Relaxed structures from a DFT study of Re on Ti's site in free-standing monolayer TiS3

They can include metastable forms and reference structures, such as a clean host or a free molecule. Learned potentials proposed many of the starting structures, and made any amorphous part.

A slab (ReS144Ti47, charge +1), relaxed in rev-vdW-DF2:
192
Lattice="20.3789 0 0 0 19.9702 0 0 0 22" pbc="T T F"
S 0 1.47 8.129
S 0.001 18.482 8.129
S 3.415 1.46 8.157
S 6.799 1.458 8.187
S 10.19 1.455 8.196
S 13.58 1.458 8.187
S 16.964 1.46 8.156
S 0 3.528 8.161
S 3.412 3.517 8.159
S 6.802 3.514 8.191
S 10.189 3.511 8.198
S 13.576 3.514 8.191
S 16.967 3.517 8.158
S 0 6.456 8.186
S 3.392 6.45 8.194
S 6.79 6.451 8.187
S 10.19 6.45 8.187
S 13.589 6.451 8.187
S 16.987 6.45 8.194
S 0 8.512 8.196
S 3.391 8.505 8.189
S 6.791 8.507 8.188
S 10.189 8.506 8.187
S 13.588 8.507 8.188
S 16.988 8.505 8.189
S 0 11.44 8.196
S 3.391 11.447 8.189
S 6.791 11.445 8.188
S 10.189 11.446 8.187
S 13.588 11.445 8.188
S 16.987 11.447 8.189
S 0 13.496 8.186
S 3.392 13.502 8.194
S 6.79 13.501 8.187
S 10.19 13.502 8.187
S 13.589 13.501 8.186
S 16.987 13.502 8.194
S -0.001 16.425 8.161
S 3.411 16.435 8.158
S 6.802 16.439 8.191
S 10.189 16.441 8.197
S 13.576 16.439 8.191
S 16.966 16.435 8.158
S 3.415 18.492 8.157
S 6.8 18.495 8.187
S 10.19 18.498 8.196
S 13.58 18.495 8.187
S 16.965 18.492 8.156
Ti 1.711 2.481 9.626
Ti 18.667 2.481 9.626
Ti 1.711 17.471 9.626
Ti 18.667 17.472 9.626
Ti 5.105 2.485 9.679
Ti 8.495 2.483 9.695
Ti 11.884 2.483 9.695
Ti 15.274 2.485 9.679
Ti 1.696 7.479 9.69
Ti 5.096 7.479 9.687
Ti 8.492 7.479 9.685
Ti 11.887 7.479 9.685
Ti 15.283 7.479 9.687
Ti 18.683 7.479 9.69
Ti 1.696 12.473 9.69
Ti 5.096 12.473 9.686
Ti 8.492 12.474 9.685
Ti 11.887 12.474 9.685
Ti 15.283 12.473 9.686
Ti 18.683 12.473 9.69
Ti 5.105 17.467 9.679
Ti 8.495 17.47 9.695
Ti 11.884 17.47 9.695
Ti 15.274 17.467 9.679
S 1.706 19.961 10.505
S 18.672 19.961 10.503
S 1.68 4.959 10.584
S 5.09 4.977 10.578
S 8.49 4.979 10.583
S 11.889 4.979 10.583
S 15.289 4.976 10.578
S 18.699 4.959 10.583
S 1.696 9.976 10.588
S 5.091 9.976 10.582
S 8.49 9.976 10.58
S 11.889 9.976 10.58
S 15.287 9.976 10.582
S 18.683 9.976 10.588
S 1.68 14.993 10.583
S 5.09 14.976 10.578
S 8.49 14.973 10.583
S 11.889 14.973 10.583
S 15.289 14.976 10.577
S 18.699 14.993 10.583
S 5.094 19.961 10.574
S 8.489 19.961 10.598
S 11.889 19.961 10.598
S 15.285 19.961 10.574
S -0.001 2.392 11.426
S 3.369 2.48 11.44
S 17.01 2.48 11.44
S 3.369 17.472 11.439
S 17.01 17.473 11.44
S -0.001 17.561 11.426
S 6.781 2.484 11.469
S 10.19 2.485 11.477
S 13.599 2.484 11.469
S 0 7.474 11.474
S 3.393 7.472 11.466
S 6.791 7.477 11.465
S 10.189 7.478 11.465
S 13.588 7.477 11.465
S 16.985 7.472 11.466
S 0 12.478 11.474
S 3.393 12.48 11.466
S 6.791 12.476 11.465
S 10.189 12.474 11.465
S 13.588 12.476 11.465
S 16.986 12.48 11.466
S 6.781 17.469 11.468
S 10.19 17.467 11.477
S 13.599 17.469 11.468
Re -0.001 19.961 12.235
Ti 3.344 19.961 12.312
Ti 17.038 19.961 12.313
Ti 0 5.005 12.371
Ti 3.4 4.979 12.354
Ti 6.796 4.981 12.361
Ti 10.189 4.983 12.365
Ti 13.583 4.981 12.361
Ti 16.979 4.978 12.354
Ti 0 9.976 12.369
Ti 3.398 9.976 12.363
Ti 6.795 9.976 12.36
Ti 10.189 9.976 12.359
Ti 13.584 9.976 12.36
Ti 16.98 9.976 12.363
Ti 0 14.947 12.371
Ti 3.4 14.974 12.354
Ti 6.796 14.971 12.361
Ti 10.189 14.969 12.365
Ti 13.583 14.971 12.361
Ti 16.979 14.974 12.353
Ti 6.77 19.961 12.365
Ti 10.19 19.961 12.378
Ti 13.611 19.961 12.365
S 1.62 1.004 13.817
S 5.032 1.016 13.848
S 15.348 1.016 13.848
S 18.76 1.004 13.82
S 1.62 18.949 13.817
S 5.032 18.936 13.848
S 15.348 18.936 13.848
S 18.76 18.949 13.82
S 8.472 1.018 13.871
S 11.908 1.018 13.871
S 1.697 3.953 13.857
S 5.092 3.951 13.856
S 8.49 3.956 13.862
S 11.888 3.956 13.862
S 15.286 3.951 13.855
S 18.681 3.953 13.856
S 1.705 6.008 13.867
S 5.09 6.006 13.855
S 8.489 6.012 13.86
S 11.891 6.011 13.86
S 15.29 6.006 13.855
S 18.674 6.008 13.868
S 1.7 8.949 13.864
S 5.095 8.949 13.86
S 8.491 8.949 13.858
S 11.887 8.948 13.858
S 15.283 8.949 13.86
S 18.679 8.949 13.864
S 1.7 11.004 13.864
S 5.095 11.004 13.86
S 8.491 11.004 13.858
S 11.888 11.004 13.858
S 15.283 11.004 13.86
S 18.679 11.004 13.864
S 1.705 13.944 13.867
S 5.09 13.946 13.855
S 8.488 13.941 13.86
S 11.891 13.941 13.86
S 15.289 13.946 13.855
S 18.674 13.944 13.867
S 1.697 15.999 13.856
S 5.092 16.002 13.855
S 8.49 15.997 13.862
S 11.889 15.997 13.862
S 15.286 16.002 13.855
S 18.682 15.999 13.856
S 8.472 18.934 13.871
S 11.908 18.935 13.871

A slab (ReS144Ti47, net moment 1 μB), relaxed in rev-vdW-DF2:
192
Lattice="20.3789 0 0 0 19.9702 0 0 0 22" pbc="T T F"
S 0 1.472 8.125
S 0 18.481 8.126
S 3.413 1.461 8.157
S 6.799 1.458 8.188
S 10.189 1.455 8.197
S 13.58 1.458 8.187
S 16.965 1.461 8.156
S -0.001 3.531 8.167
S 3.409 3.518 8.161
S 6.8 3.515 8.191
S 10.189 3.512 8.197
S 13.578 3.515 8.191
S 16.968 3.518 8.16
S 3.391 6.45 8.198
S 16.987 6.45 8.198
S 0 6.457 8.187
S 6.79 6.451 8.19
S 10.189 6.45 8.19
S 13.589 6.451 8.19
S 0 8.514 8.202
S 3.391 8.505 8.193
S 6.791 8.507 8.191
S 10.189 8.507 8.191
S 13.588 8.508 8.191
S 16.988 8.505 8.193
S 0 11.439 8.198
S 3.392 11.446 8.192
S 6.791 11.444 8.191
S 10.19 11.445 8.19
S 13.588 11.444 8.191
S 16.987 11.445 8.192
S 0 13.495 8.187
S 3.392 13.501 8.195
S 6.79 13.5 8.188
S 10.19 13.502 8.189
S 13.589 13.5 8.189
S 16.987 13.501 8.195
S 0 16.423 8.161
S 3.411 16.434 8.159
S 6.801 16.438 8.19
S 10.189 16.44 8.197
S 13.577 16.438 8.19
S 16.967 16.433 8.158
S 3.413 18.492 8.155
S 6.799 18.495 8.186
S 10.189 18.497 8.196
S 13.58 18.494 8.187
S 16.964 18.491 8.153
Ti 1.71 2.481 9.631
Ti 18.667 2.481 9.63
Ti 1.71 17.471 9.629
Ti 18.668 17.471 9.628
Ti 5.104 2.486 9.683
Ti 8.494 2.484 9.698
Ti 11.884 2.484 9.698
Ti 15.275 2.486 9.683
Ti 1.695 7.479 9.697
Ti 5.095 7.479 9.692
Ti 8.491 7.479 9.691
Ti 11.888 7.479 9.691
Ti 15.284 7.48 9.692
Ti 18.683 7.479 9.696
Ti 1.696 12.473 9.694
Ti 5.095 12.473 9.691
Ti 8.492 12.473 9.69
Ti 11.888 12.473 9.69
Ti 15.284 12.472 9.691
Ti 18.683 12.472 9.694
Ti 5.104 17.467 9.681
Ti 8.495 17.469 9.697
Ti 11.884 17.469 9.697
Ti 15.275 17.467 9.681
S 1.703 19.961 10.505
S 18.673 19.961 10.503
S 1.68 4.958 10.589
S 5.089 4.977 10.582
S 8.49 4.98 10.587
S 11.889 4.98 10.587
S 15.289 4.977 10.582
S 18.698 4.958 10.588
S 1.696 9.976 10.592
S 5.091 9.976 10.586
S 8.49 9.976 10.584
S 11.889 9.976 10.584
S 15.288 9.976 10.586
S 18.683 9.976 10.592
S 1.681 14.993 10.585
S 5.09 14.975 10.58
S 8.49 14.973 10.586
S 11.889 14.973 10.586
S 15.289 14.975 10.58
S 18.698 14.993 10.585
S 5.092 19.961 10.574
S 8.488 19.961 10.598
S 11.89 19.961 10.598
S 15.286 19.961 10.574
S -0.001 2.391 11.429
S 3.371 2.479 11.442
S 17.007 2.479 11.442
S 3.371 17.473 11.44
S 17.008 17.473 11.44
S -0.001 17.56 11.426
S 6.781 2.483 11.47
S 10.189 2.485 11.478
S 13.597 2.483 11.47
S 0 7.475 11.479
S 3.393 7.473 11.471
S 6.791 7.477 11.469
S 10.189 7.478 11.469
S 13.588 7.477 11.469
S 16.986 7.473 11.471
S 0 12.477 11.477
S 3.393 12.479 11.469
S 6.791 12.475 11.468
S 10.189 12.474 11.469
S 13.588 12.475 11.468
S 16.986 12.479 11.469
S 6.782 17.469 11.469
S 10.189 17.468 11.478
S 13.597 17.469 11.469
Re 20.376 19.96 12.237
Ti 3.341 19.961 12.31
Ti 17.04 19.961 12.311
Ti -0.001 5.007 12.375
Ti 3.399 4.979 12.356
Ti 6.795 4.981 12.363
Ti 10.189 4.983 12.366
Ti 13.584 4.981 12.363
Ti 16.98 4.979 12.356
Ti 0 9.977 12.372
Ti 3.398 9.977 12.366
Ti 6.794 9.976 12.363
Ti 10.189 9.976 12.362
Ti 13.585 9.976 12.363
Ti 16.981 9.977 12.366
Ti 0 14.947 12.37
Ti 3.399 14.974 12.354
Ti 6.795 14.971 12.362
Ti 10.189 14.969 12.366
Ti 13.584 14.971 12.362
Ti 16.98 14.974 12.354
Ti 6.769 19.962 12.363
Ti 10.19 19.962 12.376
Ti 13.611 19.962 12.363
S 1.618 1.003 13.819
S 5.028 1.016 13.849
S 15.35 1.016 13.849
S 18.759 1.003 13.821
S 1.619 18.947 13.816
S 5.031 18.934 13.846
S 15.347 18.934 13.846
S 18.758 18.947 13.82
S 8.471 1.019 13.87
S 11.908 1.018 13.87
S 1.697 3.953 13.863
S 5.092 3.95 13.861
S 8.49 3.955 13.867
S 11.889 3.955 13.867
S 15.287 3.951 13.861
S 18.681 3.953 13.863
S 1.705 6.008 13.875
S 5.091 6.007 13.86
S 8.488 6.012 13.864
S 11.89 6.012 13.864
S 15.288 6.007 13.859
S 18.673 6.009 13.874
S 1.7 8.949 13.869
S 5.095 8.949 13.866
S 8.491 8.948 13.863
S 11.888 8.948 13.863
S 15.284 8.949 13.866
S 18.679 8.949 13.87
S 1.7 11.005 13.87
S 5.096 11.005 13.864
S 8.491 11.004 13.863
S 11.887 11.005 13.863
S 15.283 11.005 13.864
S 18.679 11.005 13.869
S 1.704 13.945 13.871
S 5.09 13.946 13.858
S 8.488 13.941 13.863
S 11.891 13.941 13.863
S 15.289 13.946 13.858
S 18.674 13.945 13.871
S 1.697 16 13.861
S 5.092 16.002 13.86
S 8.49 15.997 13.866
S 11.889 15.997 13.866
S 15.287 16.002 13.86
S 18.682 16 13.861
S 8.472 18.934 13.871
S 11.907 18.934 13.871

A slab (ReS144Ti47, charge -1), relaxed in rev-vdW-DF2:
192
Lattice="20.3789 0 0 0 19.9702 0 0 0 22" pbc="T T F"
S 0.04 1.474 7.946
S 13.608 1.468 7.95
S 16.997 1.497 7.901
S 16.965 3.558 7.941
S 13.553 16.422 7.944
S 16.945 16.388 7.911
S 13.566 18.48 7.946
S 16.948 18.45 7.881
S 3.412 1.444 8.036
S 6.802 1.464 8
S 10.207 1.466 7.969
S 0.019 3.535 8.002
S 3.385 3.501 8.013
S 6.778 3.522 8.009
S 10.177 3.523 7.983
S 13.568 3.526 7.959
S 3.395 6.441 8.029
S 0.014 6.457 8
S 6.784 6.454 8.009
S 10.187 6.454 7.994
S 13.594 6.454 7.987
S 17 6.458 7.992
S 3.375 8.499 8.018
S 6.768 8.512 8.015
S 10.171 8.512 7.998
S 13.578 8.511 7.991
S 16.985 8.516 8.007
S 20.374 8.516 8.029
S 0.015 11.445 8.012
S 10.176 11.44 7.996
S 13.583 11.432 7.984
S 16.996 11.426 7.997
S 3.393 11.451 8.029
S 6.777 11.452 8.013
S 3.382 13.509 8.015
S 6.773 13.509 8.013
S 10.174 13.497 7.992
S 13.58 13.489 7.983
S 16.986 13.484 7.99
S 20.376 13.504 8.012
S 0.022 16.435 7.96
S 6.762 16.448 8.011
S 10.162 16.431 7.979
S 3.387 16.45 8.037
S 0.015 18.498 7.967
S 3.391 18.508 8.015
S 6.772 18.505 8.017
S 10.173 18.489 7.975
Ti 15.286 2.491 9.445
Ti 18.663 2.483 9.409
Ti 15.272 17.45 9.431
Ti 18.638 17.446 9.375
Ti 1.686 2.455 9.516
Ti 5.093 2.487 9.522
Ti 8.495 2.489 9.491
Ti 11.891 2.486 9.469
Ti 1.69 7.472 9.53
Ti 5.082 7.478 9.524
Ti 8.482 7.481 9.505
Ti 11.884 7.48 9.492
Ti 15.286 7.479 9.492
Ti 18.686 7.475 9.511
Ti 1.693 12.484 9.526
Ti 5.083 12.485 9.525
Ti 8.481 12.476 9.505
Ti 11.882 12.466 9.488
Ti 15.283 12.46 9.484
Ti 18.684 12.469 9.505
Ti 1.692 17.497 9.509
Ti 5.083 17.487 9.535
Ti 8.487 17.468 9.493
Ti 11.883 17.46 9.465
S 18.562 19.965 10.16
S 15.277 19.956 10.308
S 1.652 0.001 10.438
S 5.096 0.001 10.426
S 1.669 4.944 10.427
S 5.073 4.981 10.416
S 8.479 4.984 10.394
S 11.881 4.981 10.375
S 15.283 4.979 10.368
S 18.693 4.965 10.393
S 1.692 9.979 10.417
S 5.083 9.982 10.413
S 8.48 9.978 10.399
S 11.882 9.973 10.388
S 15.283 9.97 10.39
S 18.685 9.976 10.408
S 1.684 15.011 10.417
S 5.081 14.99 10.416
S 8.484 14.971 10.392
S 11.885 14.964 10.369
S 15.285 14.959 10.355
S 18.695 14.972 10.373
S 8.522 19.963 10.373
S 11.901 19.959 10.351
S 13.627 2.485 11.234
S 17.025 2.478 11.219
S 13.6 17.457 11.226
S 16.987 17.458 11.198
S 20.288 17.534 11.238
S 20.368 2.345 11.298
S 3.409 2.492 11.307
S 6.823 2.49 11.277
S 10.223 2.488 11.256
S 3.387 7.474 11.302
S 6.792 7.478 11.289
S 10.191 7.478 11.272
S 13.586 7.476 11.265
S 16.982 7.472 11.275
S 20.372 7.469 11.302
S 3.383 12.494 11.303
S 6.785 12.481 11.29
S 10.186 12.473 11.271
S 13.581 12.469 11.261
S 16.973 12.472 11.267
S 20.372 12.486 11.297
S 3.364 17.513 11.315
S 6.797 17.469 11.285
S 10.2 17.46 11.255
Re 20.102 19.905 11.955
Ti 13.589 4.972 12.145
Ti 16.981 4.967 12.147
Ti 13.582 14.971 12.137
Ti 16.971 14.973 12.132
Ti 6.85 19.947 12.148
Ti 10.249 19.948 12.138
Ti 13.661 19.954 12.11
Ti 17.064 19.952 12.076
Ti 3.381 4.959 12.205
Ti 6.791 4.976 12.18
Ti 10.193 4.975 12.16
Ti 20.372 4.968 12.204
Ti 3.389 9.983 12.193
Ti 6.787 9.98 12.181
Ti 10.185 9.975 12.167
Ti 13.581 9.973 12.162
Ti 16.977 9.973 12.171
Ti 20.375 9.978 12.193
Ti 3.38 15.02 12.196
Ti 6.788 14.984 12.18
Ti 10.189 14.972 12.156
Ti 20.362 14.987 12.187
Ti 3.432 0.086 12.269
S 8.62 1.017 13.637
S 11.984 1.014 13.621
S 15.381 1.009 13.613
S 18.778 0.972 13.647
S 15.26 3.936 13.646
S 15.274 13.949 13.642
S 18.647 13.938 13.647
S 11.902 16.004 13.646
S 15.285 16.008 13.634
S 11.922 18.932 13.639
S 15.309 18.93 13.615
S 18.634 18.911 13.629
S 1.45 19.284 13.558
S 5.355 1.042 13.695
S 1.652 3.922 13.713
S 5.069 3.949 13.704
S 8.476 3.949 13.678
S 11.874 3.944 13.657
S 18.634 3.933 13.669
S 1.697 6.002 13.674
S 5.106 6.007 13.68
S 8.513 6.007 13.667
S 11.909 6.002 13.653
S 15.296 5.994 13.651
S 18.672 5.991 13.687
S 8.482 8.95 13.678
S 11.876 8.946 13.668
S 15.268 8.945 13.67
S 18.661 8.941 13.677
S 1.684 8.968 13.714
S 5.084 8.956 13.692
S 1.698 11.028 13.678
S 5.101 11.014 13.686
S 8.501 11.008 13.675
S 11.894 11.004 13.666
S 15.283 11.003 13.668
S 18.676 10.999 13.691
S 8.485 13.949 13.671
S 11.886 13.946 13.652
S 1.673 14.021 13.715
S 5.072 13.973 13.688
S 5.112 16.031 13.686
S 8.512 16.007 13.668
S 18.659 15.994 13.68
S 1.68 16.085 13.665
S 8.504 18.937 13.675
S 5.065 18.982 13.734
S 2.294 1.107 14.119
